Relaxed structures from a DFT study of Al at the coincidence interface of Rh(111) with O-terminated α-quartz SiO2(0001)

They can include metastable forms and reference structures, such as a clean host or a free molecule. Learned potentials proposed many of the starting structures, and made any amorphous part.

A periodic cell (O48Rh92Si20), relaxed in r2SCAN with the first 25 atoms held:
160
Lattice="9.4058 2.3273 0 -6.7184 6.982 0 1.2485 0.1723 25.9086" pbc="T T T"
Si 6.759 2.8 22.11
Si -1.369 5.138 22.058
Si 3.538 5.823 22.062
Si 2.086 1.313 22.208
O 3.373 4.377 22.746
O -1.417 3.805 22.944
O 6.399 4.162 22.872
O -1.534 6.417 23.088
O -4.511 6.906 23.083
O 6.554 1.607 23.213
O 1.36 2.375 23.244
O 3.611 6.901 23.314
Rh -2.983 6.443 24.559
Rh 3.714 4.147 24.734
Rh -0.254 1.803 24.829
Rh 5.122 1.808 24.815
Rh 1.062 4.144 24.845
Rh 6.403 4.155 24.824
Rh -0.327 6.392 24.82
Rh 5.032 6.444 24.834
Rh 1.053 8.769 24.837
Rh 3.719 8.832 24.817
Rh 2.431 1.874 24.937
Rh -1.655 4.065 24.865
Rh 2.333 6.461 24.858
Rh 2.508 0.87 1.046
Rh 3.825 3.201 1.036
Rh 6.52 3.21 1.04
Rh -0.218 5.517 1.031
Rh 5.142 5.527 1.048
Rh 1.154 7.865 1.048
Rh -0.192 0.853 1.105
Rh -1.562 3.2 1.106
Rh 1.156 3.206 1.113
Rh -2.921 5.523 1.054
Rh 2.478 5.519 1.114
Rh -1.546 7.836 1.118
Rh 3.844 7.857 1.062
Rh 7.859 2.398 3.244
Rh -4.239 4.743 3.242
Rh -0.202 2.405 3.268
Rh 2.487 2.404 3.26
Rh 5.178 2.4 3.274
Rh -1.559 4.723 3.279
Rh 1.136 4.74 3.271
Rh 3.828 4.727 3.255
Rh 6.516 4.723 3.269
Rh -5.575 7.057 3.26
Rh -2.881 7.056 3.289
Rh -0.207 7.051 3.255
Rh 2.482 7.054 3.291
Rh 1.144 1.63 5.466
Rh 3.825 1.627 5.473
Rh 6.513 1.632 5.46
Rh -2.899 3.951 5.46
Rh -0.204 3.958 5.459
Rh 2.483 3.954 5.464
Rh 5.167 3.955 5.457
Rh 7.861 3.952 5.459
Rh -4.237 6.283 5.47
Rh -1.545 6.279 5.466
Rh 1.149 6.288 5.466
Rh 3.825 6.282 5.468
Rh 2.487 8.612 5.466
Rh -0.19 5.514 7.639
Rh 5.171 5.513 7.639
Rh -0.205 0.857 7.655
Rh 2.469 0.857 7.675
Rh -1.535 3.175 7.66
Rh 1.133 3.188 7.675
Rh 3.818 3.185 7.662
Rh 6.521 3.178 7.667
Rh -2.886 5.498 7.659
Rh 2.478 5.498 7.695
Rh -1.546 7.834 7.663
Rh 1.15 7.838 7.655
Rh 3.818 7.832 7.683
Rh 5.156 2.413 9.8
Rh 6.495 4.708 9.843
Rh -2.899 7.044 9.805
Rh -0.197 7.054 9.808
Rh 5.17 7.054 9.821
Rh -0.206 2.387 9.87
Rh 2.458 2.39 9.915
Rh 7.848 2.389 9.887
Rh -1.524 4.685 9.85
Rh 1.164 4.729 9.91
Rh 3.79 4.728 9.856
Rh -5.576 7.038 9.854
Rh 2.486 7.05 9.942
Rh 3.835 1.589 11.924
Rh -2.865 3.959 11.941
Rh -1.557 6.247 11.896
Rh 1.143 1.539 12.047
Rh 6.479 1.679 11.99
Rh -0.18 3.978 12.038
Rh 5.148 3.962 11.952
Rh 7.817 3.998 12.024
Rh 3.863 6.335 12.038
Rh 2.473 8.615 12.038
Rh -4.189 6.28 12.064
Rh 1.092 6.397 12.066
Rh 2.462 3.993 12.227
O 5.439 6.004 13.639
O 5.034 1.414 13.72
O 9.819 2.538 13.727
O 3.922 3.724 13.731
O 1.123 4.093 13.811
O 7.892 4.33 13.991
O 0.395 6.628 14.126
O -3.69 6.22 14.269
Rh -1.658 6.528 14.338
Si 4.379 2.559 14.751
Si 8.919 3.395 14.798
Si -3.603 4.684 14.84
Si 1.166 5.378 14.83
O -1.991 4.711 15.339
O 2.638 5.892 15.257
O 3.242 1.834 15.631
O 0.617 1.878 15.664
O 5.544 3.11 15.702
O 8.101 2.458 15.856
O 5.008 6.529 16.147
O 0.435 4.948 16.217
Si 1.923 1.58 16.546
Si 3.516 6.084 16.601
Si 6.71 2.537 16.667
Si -1.062 4.681 16.728
O -4.864 7.067 17.174
O -0.424 8.04 17.156
O -1.221 3.233 17.364
O 3.503 4.705 17.43
O 3 7.271 17.562
O 1.958 2.596 17.789
O -1.51 5.816 17.791
O 6.767 3.483 17.97
Si 3.759 8.506 18.291
Si -0.956 7.211 18.439
Si 2.629 3.863 18.503
Si 7.351 4.859 18.558
O 9.3 2.337 19.037
O 6.168 5.84 18.995
O 1.434 4.732 19.133
O -2.166 7.972 19.198
O 4.808 7.997 19.403
O 0.254 6.994 19.487
O 3.607 3.393 19.687
O -1.079 2.276 19.817
Si 5.697 6.874 20.139
Si 4.367 2.137 20.345
Si 9.111 3.284 20.332
Si 1.045 5.815 20.263
O 5.827 2.605 20.811
O 1.177 1.281 20.881
O -2.465 5.265 20.873
O 2.358 6.314 21.048
O 4.891 6.02 21.222
O 0.082 5.173 21.367
O 3.568 1.619 21.648
O 8.28 2.643 21.554

A periodic cell (AlO48Rh92Si20), relaxed in r2SCAN with the first 25 atoms held:
161
Lattice="9.4058 2.3273 0 -6.7184 6.982 0 1.2485 0.1723 25.9086" pbc="T T T"
Si 6.759 2.801 22.11
Si -1.368 5.138 22.058
Si 3.538 5.823 22.062
Si 2.086 1.313 22.208
O 3.373 4.377 22.746
O -1.417 3.805 22.944
O 6.399 4.162 22.872
O -1.533 6.417 23.088
O -4.511 6.906 23.083
O 6.554 1.607 23.213
O 1.36 2.375 23.244
O 3.611 6.901 23.314
Rh -2.983 6.443 24.559
Rh 3.714 4.147 24.734
Rh -0.254 1.803 24.829
Rh 5.121 1.808 24.815
Rh 1.062 4.144 24.845
Rh 6.403 4.155 24.824
Rh -0.327 6.392 24.82
Rh 5.032 6.444 24.834
Rh 1.053 8.769 24.837
Rh 3.719 8.832 24.817
Rh 2.431 1.874 24.937
Rh -1.655 4.065 24.865
Rh 2.333 6.461 24.858
Rh 2.495 0.872 1.037
Rh 3.811 3.205 1.029
Rh 6.508 3.214 1.031
Rh -2.937 5.529 1.041
Rh -0.231 5.521 1.025
Rh 5.13 5.531 1.04
Rh 1.142 7.869 1.043
Rh -0.207 0.857 1.099
Rh -1.576 3.205 1.098
Rh 1.141 3.212 1.102
Rh 2.464 5.523 1.104
Rh -1.559 7.841 1.106
Rh 3.829 7.86 1.053
Rh 2.459 2.411 3.238
Rh 7.831 2.407 3.235
Rh 3.802 4.735 3.241
Rh -4.264 4.75 3.223
Rh -5.603 7.064 3.243
Rh -0.236 7.06 3.245
Rh -0.228 2.413 3.253
Rh 5.148 2.41 3.256
Rh -1.586 4.732 3.264
Rh 1.109 4.748 3.256
Rh 6.491 4.732 3.25
Rh -2.91 7.064 3.263
Rh 2.454 7.062 3.274
Rh 1.105 1.639 5.437
Rh 3.789 1.636 5.443
Rh 6.473 1.644 5.438
Rh -2.939 3.964 5.438
Rh -0.25 3.971 5.437
Rh 2.445 3.963 5.433
Rh 5.131 3.966 5.437
Rh 7.82 3.964 5.441
Rh -4.276 6.291 5.439
Rh -1.588 6.291 5.443
Rh 1.104 6.301 5.444
Rh 3.786 6.292 5.439
Rh 2.445 8.624 5.448
Rh -0.252 0.873 7.637
Rh 2.422 0.866 7.63
Rh -1.595 3.186 7.641
Rh 1.081 3.201 7.617
Rh 3.763 3.2 7.636
Rh 6.465 3.195 7.635
Rh -2.941 5.512 7.64
Rh -0.255 5.523 7.628
Rh 2.425 5.528 7.635
Rh 5.123 5.531 7.617
Rh -1.606 7.846 7.631
Rh 1.096 7.858 7.641
Rh 3.774 7.856 7.644
Rh -0.262 2.422 9.802
Rh 2.433 2.422 9.823
Rh 5.108 2.425 9.761
Rh -1.613 4.708 9.836
Rh 6.436 4.729 9.823
Rh 1.07 4.771 9.807
Rh 3.727 4.762 9.792
Rh -5.638 7.065 9.839
Rh -2.965 7.058 9.786
Rh -0.28 7.079 9.78
Rh 5.098 7.073 9.812
Rh 7.783 2.416 9.859
Rh 2.394 7.09 9.851
Rh 1.101 1.649 11.919
Rh 3.741 1.636 11.913
Rh 6.421 1.7 11.942
Rh -2.964 3.974 11.944
Rh 5 3.958 11.924
Rh -1.635 6.259 11.892
Rh 3.73 6.316 11.921
Rh -0.247 4.002 11.994
Rh 2.353 4.032 11.993
Rh 7.83 3.983 12.002
Rh -4.295 6.299 12.049
Rh 1.019 6.396 12.019
Rh 2.441 8.646 12.009
O 4.977 1.393 13.708
O 1.353 4.089 13.821
O 5.982 5.976 13.993
O 2.776 8.841 13.966
O 4.427 3.86 14.065
Al 6.241 4.257 14.137
O 0.431 6.587 14.123
O 7.988 4.081 14.225
O -3.676 6.28 14.43
Rh -1.608 6.528 14.365
Si 1.28 5.373 14.808
Si 4.527 2.457 14.863
Si 9.086 3.069 14.907
Si -3.476 4.826 15.084
O 2.722 5.972 15.265
O 0.932 1.643 15.417
O 5.948 2.985 15.606
O -1.887 4.864 15.588
O 3.494 1.869 15.909
O 0.584 4.931 16.234
O 8.394 2.485 16.271
O 5.061 6.551 16.289
Si 2.033 1.538 16.58
Si 3.535 6.116 16.645
Si 6.921 2.497 16.87
Si -0.867 4.696 16.867
O -4.784 7.068 17.285
O -0.37 8.049 17.275
O -1.107 3.211 17.418
O 3.509 4.701 17.423
O 3.01 7.279 17.629
O 1.857 2.647 17.732
O 6.716 3.562 18.044
O -1.299 5.77 17.99
Si 3.753 8.524 18.357
Si 2.591 3.874 18.479
Si 7.384 4.922 18.612
Si -0.894 7.225 18.574
O 9.276 2.384 19.042
O 6.213 5.938 18.98
O 1.428 4.792 19.106
O -2.161 7.96 19.242
O 4.76 8.02 19.501
O 0.318 7.1 19.621
O 3.553 3.358 19.654
O -1.087 2.312 19.889
Si 5.691 6.895 20.174
Si 1.059 5.83 20.293
Si 4.355 2.155 20.363
Si 9.109 3.306 20.363
O 5.816 2.644 20.804
O 1.187 1.291 20.871
O -2.48 5.295 20.896
O 2.373 6.32 21.055
O 4.897 5.98 21.21
O 0.075 5.144 21.342
O 8.281 2.631 21.558
O 3.57 1.634 21.663

A periodic cell (AlO48Rh92Si20), relaxed in r2SCAN with the first 25 atoms held:
161
Lattice="9.4058 2.3273 0 -6.7184 6.982 0 1.2485 0.1723 25.9086" pbc="T T T"
Si 6.759 2.801 22.11
Si -1.368 5.138 22.058
Si 3.538 5.823 22.062
Si 2.086 1.313 22.208
O 3.373 4.377 22.746
O -1.417 3.805 22.944
O 6.399 4.162 22.872
O -1.533 6.417 23.088
O -4.511 6.906 23.083
O 6.554 1.607 23.213
O 1.36 2.375 23.244
O 3.611 6.901 23.314
Rh -2.983 6.443 24.559
Rh 3.714 4.147 24.734
Rh -0.254 1.803 24.829
Rh 5.121 1.808 24.815
Rh 1.062 4.144 24.845
Rh 6.403 4.155 24.824
Rh -0.327 6.392 24.82
Rh 5.032 6.444 24.834
Rh 1.053 8.769 24.837
Rh 3.719 8.832 24.817
Rh 2.431 1.874 24.937
Rh -1.655 4.065 24.865
Rh 2.333 6.461 24.858
Rh 2.515 0.868 1.036
Rh 3.831 3.201 1.03
Rh 6.527 3.212 1.031
Rh -2.915 5.524 1.043
Rh -0.212 5.518 1.025
Rh 5.146 5.527 1.042
Rh 1.161 7.866 1.042
Rh -0.185 0.853 1.099
Rh -1.555 3.2 1.097
Rh 1.163 3.209 1.103
Rh 2.485 5.52 1.104
Rh -1.539 7.837 1.108
Rh 3.851 7.856 1.054
Rh 2.5 2.402 3.239
Rh 7.871 2.4 3.234
Rh -4.224 4.742 3.227
Rh 3.842 4.728 3.242
Rh -5.561 7.057 3.244
Rh -0.194 7.053 3.243
Rh -0.188 2.406 3.253
Rh 5.19 2.402 3.258
Rh -1.542 4.725 3.26
Rh 1.151 4.74 3.256
Rh 6.533 4.725 3.251
Rh -2.867 7.054 3.269
Rh 2.497 7.056 3.274
Rh 1.165 1.63 5.442
Rh 3.849 1.626 5.445
Rh 6.532 1.631 5.439
Rh -2.878 3.953 5.438
Rh -0.186 3.96 5.438
Rh 2.506 3.953 5.432
Rh 5.193 3.956 5.436
Rh 7.881 3.954 5.441
Rh -4.217 6.279 5.442
Rh -1.527 6.281 5.443
Rh 1.165 6.291 5.442
Rh 3.846 6.28 5.445
Rh 2.504 8.613 5.446
Rh -0.173 0.862 7.637
Rh 2.501 0.853 7.635
Rh -1.507 3.176 7.638
Rh 1.159 3.191 7.629
Rh 3.844 3.182 7.631
Rh 6.549 3.181 7.631
Rh -2.861 5.499 7.639
Rh -0.171 5.513 7.624
Rh 2.512 5.513 7.638
Rh 5.204 5.515 7.623
Rh -1.521 7.831 7.639
Rh 1.175 7.84 7.638
Rh 3.848 7.846 7.643
Rh -0.162 2.409 9.824
Rh 2.527 2.4 9.816
Rh 5.209 2.412 9.766
Rh -1.495 4.708 9.818
Rh 3.862 4.744 9.773
Rh 6.545 4.706 9.827
Rh 1.218 4.752 9.834
Rh -5.547 7.043 9.846
Rh -2.866 7.04 9.789
Rh -0.177 7.053 9.794
Rh 5.195 7.065 9.8
Rh 7.884 2.387 9.852
Rh 2.494 7.071 9.855
Rh 1.213 1.635 11.929
Rh 3.856 1.596 11.889
Rh 6.521 1.675 11.95
Rh -2.872 3.94 11.901
Rh 5.176 3.992 11.941
Rh -1.533 6.239 11.908
Rh 3.836 6.301 11.922
Rh 7.914 3.948 11.982
Rh -0.082 3.984 12.009
Rh 2.561 3.961 12.001
Rh 2.539 8.621 12.016
Rh -4.2 6.279 12.054
Rh 1.133 6.355 12.054
O 5.019 1.457 13.685
O 3.896 3.785 13.755
O 6.295 5.928 13.929
O 2.78 8.722 13.993
Al -1.284 3.475 14.117
O 8.117 4.059 14.155
O 0.405 6.741 14.185
O 0.408 4.1 14.252
O -3.713 6.244 14.375
Rh -1.637 6.613 14.401
Si 4.423 2.62 14.733
Si 9.024 2.935 14.925
Si -3.54 4.766 14.962
Si 1.006 5.464 14.976
O 2.574 5.754 15.257
O 0.809 1.513 15.554
O 5.649 3.136 15.647
O -1.883 4.793 15.557
O 3.379 1.863 15.715
O 4.957 6.458 16.09
O 8.132 2.369 16.15
O 0.446 5.273 16.511
Si 2.05 1.502 16.566
Si 3.461 6.059 16.581
Si 6.662 2.543 16.758
Si -0.994 4.796 17.009
O -4.684 7.038 17.308
O -0.6 8.093 17.259
O -1.128 3.268 17.447
O 3.488 4.723 17.475
O 3.02 7.306 17.504
O 1.895 2.632 17.712
O 6.7 3.553 18.011
O -1.595 5.839 18.051
Si 3.776 8.497 18.316
Si 2.568 3.868 18.498
Si 7.365 4.882 18.606
Si -1.017 7.274 18.585
O 9.308 2.368 19.004
O 6.201 5.9 18.99
O 1.373 4.751 19.12
O 4.479 1.013 19.329
O 0.264 7.065 19.544
O 4.723 7.949 19.488
O 3.515 3.402 19.707
O -1.081 2.275 19.864
Si 5.688 6.868 20.177
Si 9.12 3.27 20.337
Si 1.04 5.838 20.273
Si 4.328 2.21 20.415
O 5.807 2.675 20.809
O 1.195 1.264 20.868
O -2.485 5.281 20.896
O 2.374 6.311 21.027
O 4.907 5.965 21.233
O 0.075 5.178 21.356
O 8.274 2.607 21.533
O 3.573 1.683 21.727

A periodic cell (AlO48Rh92Si20), relaxed in r2SCAN with the first 25 atoms held:
161
Lattice="9.4058 2.3273 0 -6.7184 6.982 0 1.2485 0.1723 25.9086" pbc="T T T"
Si 6.759 2.801 22.11
Si -1.368 5.138 22.058
Si 3.538 5.823 22.062
Si 2.086 1.313 22.208
O 3.373 4.377 22.746
O -1.417 3.805 22.944
O 6.399 4.162 22.872
O -1.533 6.417 23.088
O -4.511 6.906 23.083
O 6.554 1.607 23.213
O 1.36 2.375 23.244
O 3.611 6.901 23.314
Rh -2.983 6.443 24.559
Rh 3.714 4.147 24.734
Rh -0.254 1.803 24.829
Rh 5.121 1.808 24.815
Rh 1.062 4.144 24.845
Rh 6.403 4.155 24.824
Rh -0.327 6.392 24.82
Rh 5.032 6.444 24.834
Rh 1.053 8.769 24.837
Rh 3.719 8.832 24.817
Rh 2.431 1.874 24.937
Rh -1.655 4.065 24.865
Rh 2.333 6.461 24.858
Rh 2.519 0.876 1.04
Rh 3.833 3.205 1.029
Rh 6.53 3.217 1.029
Rh -2.912 5.528 1.046
Rh -0.209 5.521 1.024
Rh 5.149 5.531 1.039
Rh 1.164 7.871 1.04
Rh 3.854 7.865 1.049
Rh -0.181 0.859 1.099
Rh -1.55 3.206 1.095
Rh 1.17 3.214 1.104
Rh 2.489 5.526 1.106
Rh -1.534 7.84 1.109
Rh 2.509 2.415 3.244
Rh 7.88 2.411 3.228
Rh 3.849 4.737 3.243
Rh 6.538 4.738 3.241
Rh -4.22 4.755 3.223
Rh -5.554 7.068 3.244
Rh -0.183 7.063 3.242
Rh -0.18 2.417 3.254
Rh 5.201 2.41 3.255
Rh -1.538 4.735 3.262
Rh 1.158 4.751 3.26
Rh -2.858 7.068 3.274
Rh 2.504 7.065 3.277
Rh 3.863 1.647 5.447
Rh 6.55 1.649 5.436
Rh 1.175 1.651 5.44
Rh -2.866 3.967 5.432
Rh -0.171 3.978 5.436
Rh 2.518 3.972 5.445
Rh 5.203 3.969 5.43
Rh 7.889 3.973 5.434
Rh -4.206 6.299 5.438
Rh -1.508 6.297 5.445
Rh 3.856 6.295 5.444
Rh 2.515 8.63 5.445
Rh 1.183 6.305 5.452
Rh -0.165 0.88 7.628
Rh 2.52 0.877 7.617
Rh -1.499 3.207 7.622
Rh 1.18 3.217 7.642
Rh 3.863 3.207 7.643
Rh 6.571 3.2 7.631
Rh -2.837 5.522 7.623
Rh -0.146 5.538 7.624
Rh 5.215 5.522 7.594
Rh -1.489 7.859 7.632
Rh 1.194 7.859 7.641
Rh 3.859 7.853 7.637
Rh 2.523 5.533 7.691
Rh 5.217 7.043 9.728
Rh -2.82 7.085 9.741
Rh -0.179 2.427 9.796
Rh 2.548 2.425 9.821
Rh 5.227 2.439 9.778
Rh -1.475 4.724 9.834
Rh 3.844 4.749 9.845
Rh 6.551 4.734 9.821
Rh -5.545 7.09 9.771
Rh -0.146 7.078 9.806
Rh 7.9 2.411 9.873
Rh 1.215 4.756 9.89
Rh 2.532 7.087 9.931
Rh -4.161 6.3 11.796
Rh 3.887 1.607 11.921
Rh 1.216 1.679 11.894
Rh -2.818 3.998 11.91
Rh 5.228 3.992 11.925
Rh -1.518 6.278 11.928
Rh 6.551 1.694 11.974
Rh -0.129 4.002 12.011
Rh 7.917 4.008 11.983
Rh 3.92 6.38 12
Rh 1.158 6.415 12.069
Rh 2.573 8.674 12.06
Rh 2.509 4.058 12.195
O 4.012 3.754 13.696
O 5.535 6.129 13.652
O 5.174 1.423 13.849
O 1.235 4.047 13.872
Al -4.57 7.364 13.925
O 8.006 4.248 13.956
O 0.527 6.58 14.155
O 3.132 9.228 14.233
Rh -1.495 6.502 14.449
Si 4.309 2.538 14.686
O -3.558 6.212 14.819
Si 8.806 3.296 14.944
Si 1.282 5.324 14.884
Si -3.429 4.583 14.962
O 2.876 1.723 15.168
O -1.803 4.583 15.338
O 2.762 5.78 15.374
O 0.42 1.815 15.906
O 7.755 2.503 15.87
O 5.101 3.03 15.992
O 5.195 6.333 16.232
O 0.53 4.944 16.289
Si 1.876 1.731 16.543
Si 3.637 6.209 16.658
Si 6.448 2.552 16.784
Si -0.961 4.61 16.774
O 3.18 7.638 17.244
O -0.549 8.024 17.24
O 2.295 3.004 17.361
O -1.169 3.183 17.446
O -4.673 7.391 17.436
O -1.499 5.734 17.807
O 3.568 5.17 17.872
O 6.635 3.524 18.045
Si 3.831 8.666 18.305
Si 2.723 3.993 18.547
Si -0.977 7.115 18.495
Si 7.321 4.866 18.612
O 9.293 2.389 19.03
O 6.185 5.903 19.003
O 1.386 4.546 19.243
O -2.162 7.819 19.328
O 0.316 6.904 19.435
O 4.77 8.003 19.422
O 3.634 3.268 19.628
O 8.271 4.594 19.887
Si 5.689 6.9 20.158
Si 1.055 5.744 20.281
Si 4.388 2.068 20.377
Si 9.101 3.291 20.364
O 5.845 2.578 20.801
O 1.185 1.289 20.869
O -2.462 5.287 20.874
O 2.384 6.278 21.004
O 4.9 6.026 21.233
O 0.093 5.182 21.41
O 8.291 2.617 21.574
O 3.576 1.632 21.689

A periodic cell (AlO48Rh92Si20), relaxed in r2SCAN with the first 25 atoms held:
161
Lattice="9.4058 2.3273 0 -6.7184 6.982 0 1.2485 0.1723 25.9086" pbc="T T T"
Si 6.759 2.801 22.11
Si -1.368 5.138 22.058
Si 3.538 5.823 22.062
Si 2.086 1.313 22.208
O 3.373 4.377 22.746
O -1.417 3.805 22.944
O 6.399 4.162 22.872
O -1.533 6.417 23.088
O -4.511 6.906 23.083
O 6.554 1.607 23.213
O 1.36 2.375 23.244
O 3.611 6.901 23.314
Rh -2.983 6.443 24.559
Rh 3.714 4.147 24.734
Rh -0.254 1.803 24.829
Rh 5.121 1.808 24.815
Rh 1.062 4.144 24.845
Rh 6.403 4.155 24.824
Rh -0.327 6.392 24.82
Rh 5.032 6.444 24.834
Rh 1.053 8.769 24.837
Rh 3.719 8.832 24.817
Rh 2.431 1.874 24.937
Rh -1.655 4.065 24.865
Rh 2.333 6.461 24.858
Rh 2.537 0.869 1.036
Rh 3.853 3.2 1.032
Rh 6.549 3.212 1.033
Rh -2.892 5.521 1.047
Rh -0.192 5.516 1.026
Rh 5.168 5.525 1.042
Rh 1.183 7.866 1.041
Rh -0.161 0.851 1.1
Rh -1.531 3.199 1.098
Rh 1.187 3.207 1.103
Rh 2.509 5.52 1.107
Rh -1.516 7.836 1.111
Rh 3.877 7.856 1.052
Rh 2.55 2.399 3.238
Rh 7.918 2.397 3.234
Rh -4.178 4.741 3.232
Rh 3.889 4.726 3.247
Rh -0.144 7.049 3.242
Rh -5.514 7.053 3.247
Rh -0.139 2.402 3.258
Rh 5.24 2.399 3.264
Rh -1.493 4.723 3.264
Rh 1.202 4.739 3.254
Rh 6.581 4.724 3.252
Rh -2.816 7.054 3.269
Rh 2.544 7.055 3.279
Rh 1.234 1.626 5.445
Rh 6.603 1.63 5.44
Rh 2.575 3.949 5.438
Rh -2.809 3.952 5.438
Rh -0.119 3.954 5.439
Rh 5.26 3.956 5.436
Rh 7.95 3.955 5.445
Rh -4.144 6.279 5.446
Rh -1.459 6.276 5.446
Rh 1.238 6.284 5.445
Rh 3.917 1.627 5.454
Rh 3.917 6.28 5.45
Rh 2.58 8.611 5.451
Rh -0.088 0.849 7.64
Rh 2.597 0.85 7.635
Rh 1.248 3.18 7.616
Rh 3.935 3.181 7.638
Rh 6.641 3.176 7.636
Rh -2.764 5.501 7.636
Rh -0.076 5.517 7.616
Rh 5.291 5.51 7.62
Rh -1.426 7.832 7.641
Rh 1.263 7.838 7.627
Rh -1.419 3.176 7.653
Rh 2.6 5.509 7.659
Rh 3.942 7.836 7.668
Rh -0.05 2.401 9.848
Rh 2.646 2.39 9.824
Rh 5.321 2.417 9.782
Rh 8.009 2.394 9.846
Rh -1.377 4.705 9.848
Rh 1.317 4.682 9.818
Rh 3.973 4.732 9.807
Rh 6.676 4.724 9.798
Rh -2.738 7.036 9.801
Rh -0.054 7.045 9.796
Rh -5.404 7.053 9.838
Rh 5.334 7.06 9.8
Rh 2.667 7.056 9.864
Rh 1.33 1.64 11.941
Rh 4.011 1.606 11.903
Rh -2.698 3.96 11.927
Rh 5.357 3.952 11.913
Rh 1.335 6.279 11.897
Rh 6.676 1.633 11.957
Rh 0.017 3.985 12.032
Rh 8.029 3.973 12.009
Rh -4.075 6.301 12.046
Rh -1.377 6.253 11.957
Rh 4.015 6.308 12.024
Rh 2.678 8.673 12.005
Rh 2.709 3.93 12.069
O 5.548 5.865 13.597
O 4.881 1.48 13.778
O 3.475 3.724 13.999
O 7.915 4.041 13.995
O 0.55 4.158 13.99
Al 1.789 7.337 14.01
O -3.788 6.131 14.199
O 2.681 8.789 14.271
Rh -1.806 6.592 14.435
O 0.218 6.794 14.72
Si 4.193 2.579 14.834
Si 5.75 6.929 14.789
Si 8.815 3.178 14.98
Si 0.81 5.275 15.055
O 2.357 5.996 15.28
O -2.111 4.736 15.445
O 0.659 1.667 15.591
O 3.265 1.67 15.814
O 5.409 3.131 15.754
O 4.829 6.445 16.018
O 7.946 2.55 16.201
O 0.311 4.82 16.509
Si 1.884 1.437 16.604
Si 3.391 6.027 16.598
Si 6.464 2.536 16.818
Si -1.247 4.584 16.865
O -4.914 6.929 17.23
O -0.651 8.006 17.221
O 3.289 4.587 17.287
O -1.447 3.084 17.356
O 2.967 7.159 17.656
O 1.808 2.479 17.834
O -1.658 5.719 17.934
O 6.458 3.43 18.159
Si 3.691 8.432 18.372
Si 2.533 3.759 18.479
Si -1.058 7.128 18.514
Si 7.182 4.781 18.634
O 6.071 5.859 19.02
O 9.235 2.308 19.06
O 1.403 4.644 19.184
O -2.228 7.874 19.33
O 0.243 6.931 19.453
O 4.725 7.993 19.519
O 3.624 3.345 19.582
O 8.241 4.565 19.832
Si 5.673 6.885 20.195
Si 9.089 3.278 20.349
Si 1.048 5.783 20.267
Si 4.357 2.138 20.362
O 5.819 2.613 20.813
O 1.163 1.292 20.875
O -2.453 5.265 20.863
O 2.385 6.298 21.004
O 4.927 6.005 21.289
O 0.095 5.184 21.396
O 8.283 2.625 21.575
O 3.555 1.682 21.678
